Relaxed structures from a DFT study of these cases:
- W on In's site near the interface of amorphous Al2O3 on amorphous In3GaZn2O8
- W on In's site with added H near the interface of amorphous Al2O3 on amorphous In3GaZn2O8

They can include metastable forms and reference structures, such as a clean host or a free molecule. Learned potentials proposed many of the starting structures, and made any amorphous part.

A periodic cell (Al52Ga10In29O158WZn20, charge -1), relaxed in r2SCAN:
270
Lattice="11 0 0 0 11 0 0 0 26.1985" pbc="T T T"
O 7.539 9.482 0.221
O 0.334 10.07 0.183
In 8.202 3.535 0.417
O 5.514 7.163 0.579
In 2.55 3.741 0.651
Zn 3.599 0.344 0.774
Zn 6.971 0.257 0.817
O 9.219 5.199 0.97
Ga 5.713 5.278 1.034
O 5.963 3.19 1.131
In 3.444 7.463 1.098
O 1.293 7.733 1.137
In 9.393 9.108 1.079
O 3.841 5.224 1.405
In 0.095 6.008 1.435
Zn 0.034 2.398 1.636
O 9.161 2.248 1.695
O 3.263 9.674 1.721
O 3.277 2.037 1.902
Zn 1.326 9.729 1.958
O 1.022 3.97 2.262
O 5.849 0.129 2.397
O 9.451 7.49 2.394
O 8.851 10.538 2.546
O 0.851 0.777 2.568
O 6.525 5.638 2.722
Zn 8.458 5.738 2.697
In 5.319 2.128 2.794
O 3.925 7.268 3.152
Zn 4.131 5.208 3.421
Ga 10.302 0.077 3.55
Ga 2.329 1.535 3.474
Zn 8.867 2.747 3.527
O 0.572 6.499 3.602
O 0.239 9.431 3.63
In 4.277 9.459 3.566
O 7.158 1.984 3.925
O 9.441 4.527 3.998
Ga 10.208 7.729 4.111
In 7.257 10.718 4.134
O 4.713 3.542 4.2
O 6.163 8.931 4.17
O 3.572 0.388 4.26
In 0.648 4.421 4.329
Zn 2.306 7.125 4.297
O 10.06 1.544 4.59
In 6.42 6.896 4.567
O 2.648 5.292 4.816
O 1.786 2.574 4.898
O 8.552 7.146 4.999
O 2.94 8.728 5.208
Zn 1.175 9.504 5.388
O 8.897 10.202 5.513
In 6.327 2.899 5.622
O 6.853 5.013 5.69
O 10.871 8.09 5.898
Zn 4.31 0.522 6.047
O 6.348 0.508 5.974
In 8.963 5.025 6.053
In 3.167 3.911 6.195
O 0.106 4.842 6.325
O 5.161 6.945 6.262
In 9.18 1.077 6.462
Zn 1.23 1.568 6.541
O 4.537 2.393 6.63
O 8.161 2.982 6.744
In 8.899 8.443 6.807
O 1.249 10.636 6.9
Zn 0.4 6.569 7.098
In 3.858 8.251 7.109
Zn 5.874 5.511 7.336
O 10.665 1.911 7.557
O 4.306 10.311 7.623
O 2.146 2.861 7.745
O 9.37 6.473 7.653
O 1.782 7.753 7.934
O 7.189 8.809 7.942
In 6.428 10.823 8.001
O 4.185 4.745 8.107
Ga 0.944 9.459 8.259
O 8.359 0.594 8.377
In 4.024 2.6 8.722
In 7.807 2.803 8.842
O 10.191 9.188 8.872
O 5.957 1.751 8.968
O 6.839 4.893 8.971
In 0.406 3.076 9.063
Zn 8.682 5.629 9.24
O 4.358 7.978 9.21
O 9.484 3.884 9.697
In 6.577 8.127 9.797
In 3.911 10.107 9.808
Zn 2.373 7.484 9.896
O 1.813 9.693 9.902
O 3.267 1.131 10.048
In 4.829 5.328 10.074
In 9.277 0.055 10.159
O 6.023 10.152 10.212
O 10.809 1.427 10.447
O 1.835 3.756 10.425
Ga 10.223 8.049 10.403
O 8.574 7.175 10.487
Zn 1.456 0.493 10.652
O 0.619 6.923 10.695
O 4.645 3.35 10.767
O 7.974 1.705 10.891
Zn 6.031 1.953 10.997
O 3.301 6.347 11.239
O 6.069 6.639 11.234
Ga 2.999 2.725 11.543
O 9.853 9.493 11.591
In 9.371 2.926 11.792
In 1.494 5.32 11.913
Zn 7.866 6.248 12.075
O 3.892 9.412 12.065
Zn 5.607 10.44 12.198
O 2.121 1.25 12.341
O 10.832 4.12 12.496
O 7.988 4.459 12.645
In 4.643 7.389 12.643
O 5.405 1.235 12.713
O 6.886 9.105 12.688
O 2.869 3.983 12.899
O 10.037 1.428 13.32
Ga 9.873 9.009 13.355
Ga 0.859 1.423 13.619
In 2.458 9.457 13.603
O 8.512 7.571 13.736
O 0.558 8.353 13.743
O 3.166 7.487 14.082
Ga 5.89 2.058 14.235
Al 10.966 4.216 14.23
O 1.001 5.6 14.194
O 5.673 3.886 14.287
Al 7.549 4.178 14.325
Zn 3.81 4.435 14.393
W 6.9 8.399 14.359
O 7.69 2.384 14.565
O 1.313 10.912 14.569
O 0.904 2.836 14.789
O 9.453 9.986 14.859
O 6.282 10.055 14.891
Al 0.799 7.103 14.985
O 9.439 4.485 15.126
In 9.199 1.095 15.238
O 7.25 5.68 15.364
O 3.075 9.394 15.734
O 5.249 1.484 15.93
O 4.007 5.768 15.898
O 10.219 7.254 15.871
Al 3.559 7.635 15.893
O 5.61 7.678 15.875
Al 8.925 6.032 15.981
O 3 3.504 16.294
Al 9.727 8.948 16.284
Al 1.804 10.499 16.26
Al 6.147 0.002 16.378
Al 5.724 5.809 16.37
O 1.883 6.914 16.351
O 8.005 8.348 16.447
Al 1.223 2.619 16.551
Al 2.329 5.181 16.686
O 7.836 0.349 16.794
O 10.386 2.047 16.753
O 2.057 1.11 16.88
Al 4.521 2.819 16.95
O 0.261 9.708 16.938
O 0.626 4.316 17.03
O 5.705 4.146 17.211
Al 9.768 3.624 17.344
O 5.473 9.799 17.443
Al 6.519 8.243 17.453
O 8.855 5.197 17.559
O 8.027 2.889 17.785
O 6.557 6.402 17.936
O 3.853 7.725 17.863
Al 7.236 4.446 18.1
O 2.567 10.235 18.236
Al 7.908 1.238 18.328
O 4.185 1.999 18.448
O 2.532 5.277 18.447
Al 4.052 9.375 18.364
Al 2.515 1.109 18.719
Al 0.805 9.621 18.671
O 1.413 2.578 18.767
Al 2.664 6.948 18.925
O 6.449 0.618 19.128
Al 1.077 4.376 19.081
O 10.178 3.511 19.156
O 1.298 8.006 19.167
O 6.838 8.547 19.206
O 10.114 9.106 19.266
O 9.3 0.9 19.363
O 0.016 5.771 19.432
O 0.76 0.224 19.538
Al 10.856 1.866 19.502
Al 7.175 6.813 19.675
O 7.458 4.753 19.85
Al 9.404 5.052 19.924
Al 10.628 7.451 19.902
Al 5.052 1.55 19.967
O 8.887 6.819 20.018
O 4.506 9.358 20.135
Al 6.352 9.992 20.264
Al 9.445 10.371 20.26
O 3.312 0.893 20.407
O 3.382 6.797 20.536
O 5.883 6.402 20.839
O 1.791 4.322 20.891
O 5.889 2.84 20.956
O 7.933 10.232 21.056
O 0.405 1.926 21.245
Al 6.092 4.647 21.305
Al 4.783 7.772 21.295
O 5.537 0.37 21.355
Al 0.924 0.214 21.457
O 2.034 9.833 21.52
Al 3.757 10.485 21.48
O 9.802 4.652 21.607
Al 2.898 5.51 21.627
O 0.1 7.449 21.617
O 10.378 10.428 21.73
O 6.142 8.784 21.937
Al 1.321 3.112 22.087
O 4.32 4.582 22.175
Al 6.482 1.675 22.307
Al 1.655 8.175 22.378
Al 0.062 5.774 22.513
O 3.583 8.301 22.57
Al 7.504 9.592 22.646
O 8.139 2.307 22.681
O 7.138 4.874 22.806
O 1.842 6.319 22.788
O 2.722 2.438 22.991
Al 8.782 4.128 22.964
O 0.586 4.064 23.33
O 3.943 10.931 23.279
O 0.992 0.443 23.406
Al 10.401 10.012 23.426
O 6.958 0.09 23.532
Al 4.106 3.419 23.501
O 8.928 8.916 23.457
O 5.547 2.403 23.666
O 9.745 5.9 23.737
O 0.702 8.826 23.843
Al 2.62 0.884 23.871
O 4.943 6.436 24.019
Al 6.491 5.771 24.217
Al 4.088 7.905 24.202
Al 8.554 1.573 24.267
Al 5.366 10.803 24.347
Al 9.182 7.392 24.409
O 9.804 0.343 24.551
O 9.306 3.372 24.588
O 7.486 7.127 24.821
O 5.332 9.096 24.798
Al 0.036 3.85 24.975
O 3.967 3.397 25.28
O 2.76 8.039 25.327
Al 0.506 0.608 25.361
O 2.323 0.63 25.545
O 6.539 4.61 25.549
O 7.43 1.794 25.632
Al 5.646 2.585 25.577
Al 0.967 8.41 25.614
O 5.148 0.773 25.81
O 10.21 7.786 25.77
Al 6.499 8.227 25.823
O 0.412 2.326 25.855
O 0.993 4.955 25.957

A periodic cell (Al52Ga10In29O158WZn20, charge +1), relaxed in r2SCAN:
270
Lattice="11 0 0 0 11 0 0 0 26.1985" pbc="T T T"
O 0.313 10.067 0.213
O 7.522 9.47 0.253
In 8.231 3.515 0.391
In 2.552 3.752 0.648
O 5.534 7.163 0.621
Zn 6.895 0.23 0.79
Zn 3.563 0.345 0.76
O 9.217 5.177 1.016
Ga 5.728 5.277 1.042
O 5.968 3.196 1.149
In 3.458 7.461 1.098
In 9.383 9.104 1.077
O 1.303 7.733 1.156
O 3.852 5.221 1.429
In 0.085 6.023 1.414
Zn 0.049 2.414 1.622
O 9.178 2.239 1.705
O 3.268 9.681 1.74
O 3.296 2.033 1.926
Zn 1.329 9.709 1.959
O 1.04 3.972 2.281
O 5.859 0.112 2.446
O 9.464 7.49 2.418
O 0.872 0.787 2.574
O 8.876 10.502 2.596
Zn 8.465 5.727 2.72
In 5.338 2.126 2.797
O 6.526 5.638 2.763
O 3.943 7.279 3.165
Zn 4.143 5.199 3.422
Ga 10.344 0.087 3.529
Ga 2.347 1.531 3.485
Zn 8.886 2.743 3.523
O 0.591 6.508 3.627
In 4.302 9.465 3.559
O 0.277 9.441 3.672
O 7.176 1.98 3.938
O 9.46 4.515 4.029
Ga 10.231 7.742 4.123
In 7.292 10.708 4.146
O 4.721 3.53 4.229
O 6.166 8.939 4.238
O 3.562 0.367 4.301
In 0.668 4.435 4.334
Zn 2.327 7.127 4.292
O 10.062 1.521 4.602
In 6.441 6.898 4.571
O 2.676 5.293 4.841
O 1.796 2.564 4.916
O 8.572 7.145 5.024
O 2.963 8.714 5.243
Zn 1.205 9.503 5.427
In 6.355 2.89 5.628
O 8.89 10.184 5.579
O 6.887 5 5.695
O 10.886 8.095 5.93
O 6.397 0.51 6.001
Zn 4.363 0.491 6.054
In 8.991 5.026 6.071
In 3.203 3.861 6.162
O 0.131 4.854 6.339
O 5.204 6.925 6.276
In 9.203 1.073 6.471
Zn 1.238 1.567 6.568
O 4.571 2.364 6.642
O 8.173 2.978 6.766
In 8.926 8.423 6.826
O 1.233 10.635 6.951
Zn 0.429 6.574 7.108
In 3.904 8.23 7.112
Zn 5.92 5.487 7.337
O 10.663 1.989 7.542
O 4.377 10.274 7.623
O 9.388 6.461 7.683
O 2.18 2.858 7.758
O 1.818 7.747 7.953
O 7.243 8.779 7.987
In 6.486 10.799 8.013
O 4.241 4.718 8.105
Ga 0.971 9.444 8.309
O 8.409 0.58 8.386
In 4.064 2.578 8.721
In 7.844 2.817 8.851
O 6.013 1.752 8.974
O 6.897 4.91 8.98
O 10.235 9.183 8.957
In 0.446 3.088 9.075
O 4.436 7.941 9.197
Zn 8.732 5.681 9.312
O 9.514 3.907 9.742
In 6.659 8.104 9.842
In 3.994 10.052 9.822
Zn 2.389 7.486 9.91
O 1.885 9.658 9.93
O 3.367 1.055 9.977
In 9.4 0.076 10.12
In 4.844 5.332 10.055
O 6.112 10.124 10.209
O 10.935 1.419 10.391
O 1.852 3.841 10.429
Zn 1.594 0.524 10.63
O 8.63 7.215 10.601
Ga 10.269 8.136 10.596
O 0.618 6.926 10.707
O 4.66 3.347 10.77
O 8.019 1.685 10.863
Zn 6.022 1.867 10.978
O 3.328 6.343 11.206
O 6.109 6.6 11.209
Ga 3.027 2.868 11.587
O 10.007 9.687 11.628
In 9.305 2.954 11.781
In 1.476 5.363 11.925
O 3.998 9.398 12.028
Zn 7.859 6.266 12.188
Zn 5.771 10.339 12.23
O 2.224 1.356 12.317
O 10.997 3.604 12.6
In 4.685 7.343 12.65
O 5.477 1.133 12.677
O 8.059 4.45 12.699
O 7.091 9.017 12.673
O 2.853 4.092 12.955
O 10.151 1.001 13.321
Ga 10.494 10.062 13.43
Ga 0.911 1.644 13.531
In 2.58 9.454 13.57
O 0.614 8.552 13.684
O 0.622 5.753 13.853
O 3.158 7.438 14.012
O 8.132 7.09 14.073
Ga 5.923 1.939 14.225
O 5.679 3.756 14.181
Al 10.908 4.222 14.255
Al 7.531 4.09 14.374
W 6.868 8.387 14.36
O 1.275 10.941 14.422
O 7.752 2.287 14.469
Zn 3.869 4.357 14.462
Al 0.689 7.179 14.83
O 0.88 2.878 14.859
O 9.379 9.991 14.897
O 6.316 10.102 14.883
O 9.4 4.447 15.162
In 9.186 1.073 15.362
O 7.144 5.353 15.606
O 3.039 9.376 15.666
O 10.178 7.255 15.788
Al 3.494 7.589 15.841
O 5.606 7.633 15.842
O 5.255 1.478 15.936
O 3.972 5.743 15.903
Al 8.798 6.091 15.906
O 1.809 6.831 16.148
Al 1.76 10.486 16.183
O 2.985 3.487 16.305
Al 9.695 8.904 16.255
Al 6.134 10.989 16.407
Al 5.643 5.771 16.474
O 7.987 8.304 16.474
Al 1.208 2.614 16.624
Al 2.29 5.17 16.689
O 2.022 1.074 16.825
O 10.368 2.065 16.792
O 7.806 0.35 16.852
O 0.248 9.688 16.875
Al 4.49 2.786 16.988
O 0.602 4.342 16.989
Al 9.752 3.702 17.295
O 5.593 4.129 17.355
O 5.442 9.758 17.425
Al 6.505 8.227 17.465
O 8.859 5.271 17.563
O 8.012 2.92 17.735
O 3.76 7.711 17.805
O 6.494 6.416 17.976
Al 7.229 4.48 18.059
O 2.547 10.213 18.204
Al 7.868 1.287 18.356
O 4.128 1.916 18.443
O 2.484 5.294 18.435
Al 4.022 9.346 18.355
Al 0.778 9.616 18.623
Al 2.47 1.059 18.704
O 1.394 2.579 18.688
Al 2.63 6.947 18.946
O 6.411 0.629 19.134
O 10.176 3.538 19.128
Al 1.044 4.384 19.095
O 1.266 8.009 19.145
O 6.816 8.553 19.217
O 10.091 9.123 19.236
O 9.269 0.926 19.371
O 0.749 0.232 19.48
Al 10.826 1.878 19.459
O 0.007 5.786 19.465
Al 7.158 6.817 19.697
O 7.444 4.76 19.835
Al 9.379 5.068 19.909
Al 10.6 7.469 19.906
Al 5.001 1.539 19.976
O 8.868 6.837 20.037
O 4.481 9.347 20.127
Al 9.416 10.38 20.243
Al 6.33 9.996 20.267
O 3.252 0.878 20.429
O 3.373 6.792 20.533
O 1.798 4.301 20.872
O 5.873 6.404 20.866
O 5.852 2.837 20.955
O 7.913 10.244 21.058
O 0.409 1.925 21.198
Al 6.082 4.644 21.297
Al 4.771 7.772 21.298
Al 0.924 0.213 21.405
O 5.502 0.366 21.363
O 2.012 9.816 21.518
Al 3.731 10.468 21.486
O 9.774 4.652 21.601
Al 2.886 5.499 21.624
O 0.076 7.466 21.622
O 10.373 10.435 21.699
O 6.121 8.796 21.948
Al 1.316 3.098 22.072
O 4.307 4.588 22.196
Al 6.452 1.68 22.296
Al 1.634 8.166 22.378
Al 0.037 5.773 22.496
O 3.569 8.287 22.576
Al 7.501 9.588 22.644
O 8.116 2.292 22.676
O 7.124 4.856 22.811
O 1.819 6.31 22.772
Al 8.764 4.096 22.95
O 2.708 2.43 23.002
O 0.574 4.05 23.31
O 3.921 10.914 23.291
O 0.961 0.439 23.398
Al 10.409 10.024 23.399
O 6.961 0.09 23.55
Al 4.09 3.413 23.508
O 8.931 8.921 23.456
O 5.53 2.388 23.68
O 9.759 5.896 23.754
Al 2.591 0.869 23.862
O 0.694 8.826 23.856
O 4.944 6.436 24.078
Al 6.496 5.764 24.22
Al 4.081 7.906 24.206
Al 8.502 1.518 24.252
Al 5.351 10.801 24.345
Al 9.192 7.395 24.402
O 9.786 0.328 24.557
O 9.292 3.359 24.586
O 7.494 7.123 24.826
O 5.324 9.097 24.816
Al 0.027 3.847 24.952
O 3.966 3.394 25.298
O 2.758 8.04 25.345
Al 0.476 0.605 25.358
O 2.296 0.615 25.542
O 7.414 1.784 25.646
Al 5.644 2.588 25.584
O 6.55 4.609 25.568
Al 0.963 8.411 25.617
O 5.141 0.762 25.832
O 10.21 7.767 25.793
Al 6.495 8.213 25.819
O 0.407 2.329 25.856
O 0.982 4.944 25.964

A periodic cell (Al52Ga10In29O158WZn20, charge +1), relaxed in r2SCAN:
270
Lattice="11 0 0 0 11 0 0 0 26.1985" pbc="T T T"
O 7.535 9.473 0.238
O 0.302 10.06 0.203
In 8.239 3.511 0.377
In 2.56 3.745 0.646
O 5.541 7.169 0.624
Zn 3.562 0.332 0.73
Zn 6.909 0.229 0.788
O 9.222 5.17 1.01
Ga 5.732 5.278 1.038
O 5.972 3.183 1.143
In 3.458 7.455 1.092
O 1.302 7.729 1.145
In 9.388 9.097 1.067
O 3.856 5.215 1.423
In 0.086 6.018 1.397
Zn 0.049 2.401 1.609
O 9.178 2.23 1.695
O 3.262 9.678 1.727
O 3.291 2.015 1.906
Zn 1.325 9.706 1.947
O 1.041 3.957 2.268
O 5.859 0.096 2.435
O 9.454 7.484 2.402
O 0.866 0.779 2.571
O 8.866 10.498 2.587
Zn 8.46 5.721 2.708
In 5.33 2.108 2.78
O 6.523 5.63 2.76
O 3.938 7.269 3.157
Zn 4.136 5.188 3.421
Ga 10.331 0.085 3.522
Ga 2.346 1.522 3.473
Zn 8.873 2.73 3.511
In 4.298 9.458 3.544
O 0.583 6.494 3.606
O 0.26 9.433 3.646
O 7.163 1.966 3.933
O 9.445 4.502 4.017
Ga 10.22 7.728 4.104
In 7.285 10.697 4.14
O 4.703 3.508 4.215
O 6.154 8.935 4.243
O 3.568 0.364 4.288
In 0.654 4.424 4.315
Zn 2.32 7.114 4.281
O 10.042 1.513 4.603
In 6.438 6.896 4.564
O 2.663 5.278 4.834
O 1.781 2.556 4.901
O 8.567 7.136 5.014
O 2.956 8.71 5.221
Zn 1.199 9.499 5.386
In 6.321 2.881 5.61
O 8.88 10.182 5.578
O 6.865 4.993 5.683
O 10.89 8.079 5.896
O 6.395 0.506 6.009
Zn 4.354 0.467 6.05
In 8.97 5.017 6.053
In 3.168 3.845 6.166
O 5.163 6.897 6.244
O 0.112 4.835 6.322
In 9.15 1.072 6.469
Zn 1.189 1.567 6.538
O 4.541 2.341 6.638
O 8.121 2.975 6.772
In 8.944 8.429 6.832
O 1.244 10.639 6.903
Zn 0.413 6.557 7.069
In 3.891 8.215 7.093
Zn 5.865 5.464 7.307
O 10.618 1.998 7.509
O 4.377 10.241 7.622
O 9.36 6.442 7.665
O 2.135 2.837 7.758
O 1.814 7.729 7.901
O 7.212 8.76 7.942
In 6.468 10.766 8.014
O 4.193 4.677 8.073
Ga 0.955 9.443 8.244
O 8.362 0.598 8.412
In 4.003 2.511 8.714
In 7.75 2.821 8.842
O 10.201 9.109 8.776
O 5.956 1.704 9.009
O 6.807 4.922 8.982
In 0.39 3.084 9.056
O 4.461 7.899 9.179
Zn 8.644 5.695 9.277
O 9.438 3.94 9.683
Zn 2.222 7.466 9.849
In 6.601 8.032 9.77
In 3.989 9.997 9.843
O 3.333 0.962 9.925
O 1.849 9.602 9.881
In 4.743 5.288 10.023
In 9.31 0.186 10.183
O 10.923 1.418 10.349
O 6.134 10.038 10.296
O 1.73 3.915 10.421
Ga 10.15 8.139 10.425
Zn 1.561 0.489 10.593
O 8.507 7.223 10.57
O 0.471 6.919 10.673
O 4.536 3.308 10.766
O 7.965 1.806 10.896
Zn 5.909 1.796 10.997
O 3.178 6.341 11.097
O 6.006 6.539 11.238
O 9.926 9.662 11.472
Ga 2.871 2.967 11.602
In 9.146 3.241 11.729
In 1.311 5.418 11.954
O 3.941 9.412 12.015
O 2.111 1.421 12.243
Zn 7.78 6.501 12.33
Zn 5.835 10.18 12.343
In 4.55 7.387 12.401
O 10.845 3.784 12.586
O 5.559 1.011 12.701
O 7.961 4.639 12.751
O 2.781 4.208 12.951
O 6.657 8.526 12.989
Ga 10.047 9.754 13.411
O 10.209 0.679 13.517
Ga 0.938 1.418 13.625
In 2.566 9.408 13.644
O 0.538 8.613 13.826
O 0.581 5.819 13.976
O 3.373 7.456 13.99
Ga 5.992 1.893 14.217
O 5.679 3.706 14.178
O 8.454 7.145 14.225
Al 10.912 4.231 14.292
O 7.822 2.316 14.44
Al 7.502 4.117 14.397
Zn 3.873 4.346 14.434
O 1.705 0.036 14.544
W 7.781 8.845 14.527
O 0.827 2.808 14.803
O 6.651 10.304 14.864
Al 0.612 7.236 15.005
O 9.428 4.428 15.25
O 9.405 9.877 15.345
In 9.232 1.081 15.43
O 7.171 5.41 15.58
O 3.194 9.34 15.721
O 5.291 1.492 15.935
O 3.981 5.688 15.884
Al 8.845 6.092 15.943
Al 3.655 7.585 15.861
O 5.529 7.574 15.992
O 1.906 6.888 16.139
O 10.231 7.272 16.142
Al 1.993 10.517 16.247
O 2.989 3.477 16.276
Al 6.2 0.042 16.434
Al 5.662 5.808 16.46
Al 1.246 2.628 16.585
O 8.017 8.406 16.559
Al 2.33 5.197 16.67
O 10.42 2.071 16.846
Al 9.847 8.903 16.844
O 7.843 0.438 16.913
O 2.094 1.125 16.9
O 0.642 4.352 16.936
O 0.497 9.707 16.902
Al 4.519 2.816 16.963
Al 9.775 3.727 17.277
O 5.627 4.148 17.328
Al 6.449 8.199 17.424
O 5.485 9.803 17.404
O 8.883 5.287 17.608
O 8.034 2.968 17.759
O 3.791 7.725 17.903
O 6.561 6.383 18.003
Al 7.235 4.526 18.079
O 2.676 10.284 18.256
Al 7.883 1.357 18.403
O 2.495 5.316 18.429
Al 4.109 9.357 18.377
O 4.189 1.994 18.458
Al 0.959 9.671 18.619
Al 2.553 1.146 18.719
O 1.433 2.61 18.733
O 10.035 9.126 18.911
Al 2.643 6.96 18.978
O 10.215 3.561 19.117
Al 1.073 4.395 19.1
O 6.435 0.657 19.151
O 1.282 8.056 19.196
O 6.783 8.556 19.192
O 9.297 0.949 19.375
Al 10.856 1.898 19.439
O 0.034 5.806 19.428
O 0.756 0.223 19.486
Al 7.172 6.841 19.694
O 7.473 4.779 19.865
Al 9.394 5.089 19.87
Al 10.629 7.466 19.866
Al 5.044 1.579 19.984
O 8.896 6.886 20.009
Al 9.453 10.356 20.133
O 4.516 9.378 20.155
Al 6.356 10.008 20.258
O 3.299 0.933 20.438
O 3.377 6.802 20.566
O 1.802 4.323 20.886
O 5.891 6.426 20.876
O 5.882 2.868 20.964
O 7.969 10.197 21
O 0.412 1.919 21.194
Al 6.114 4.669 21.303
Al 4.79 7.791 21.309
Al 0.935 0.208 21.387
O 5.548 0.392 21.37
O 2.06 9.835 21.498
Al 3.769 10.51 21.475
O 9.792 4.682 21.571
O 0.099 7.486 21.584
O 10.417 10.332 21.602
Al 2.899 5.507 21.651
O 6.144 8.814 21.957
Al 1.316 3.099 22.063
O 4.318 4.592 22.212
Al 6.478 1.711 22.294
Al 1.665 8.175 22.36
Al 0.045 5.786 22.474
O 3.583 8.286 22.589
Al 7.54 9.598 22.614
O 8.141 2.31 22.666
O 7.144 4.869 22.82
O 1.812 6.32 22.781
Al 8.797 4.129 22.944
O 2.704 2.429 23.004
O 0.96 0.419 23.347
O 0.564 4.047 23.3
Al 10.432 10.011 23.343
O 3.945 10.927 23.278
O 8.955 8.916 23.43
O 7.002 0.097 23.537
Al 4.096 3.404 23.508
O 5.544 2.39 23.68
O 9.754 5.902 23.724
Al 2.588 0.852 23.836
O 0.713 8.826 23.836
O 4.953 6.44 24.094
Al 8.507 1.511 24.233
Al 6.506 5.767 24.226
Al 4.092 7.911 24.215
Al 5.379 10.805 24.327
Al 9.197 7.397 24.388
O 9.8 0.319 24.506
O 9.3 3.368 24.584
O 7.504 7.129 24.825
O 5.332 9.106 24.816
Al 0.038 3.828 24.945
Al 0.468 0.585 25.341
O 3.971 3.383 25.296
O 2.763 8.041 25.344
O 2.286 0.579 25.51
O 7.426 1.778 25.635
Al 5.649 2.58 25.583
O 6.558 4.613 25.575
Al 0.968 8.406 25.602
O 5.15 0.757 25.821
O 0.408 2.306 25.842
O 10.22 7.758 25.776
Al 6.501 8.216 25.816
O 0.988 4.928 25.955
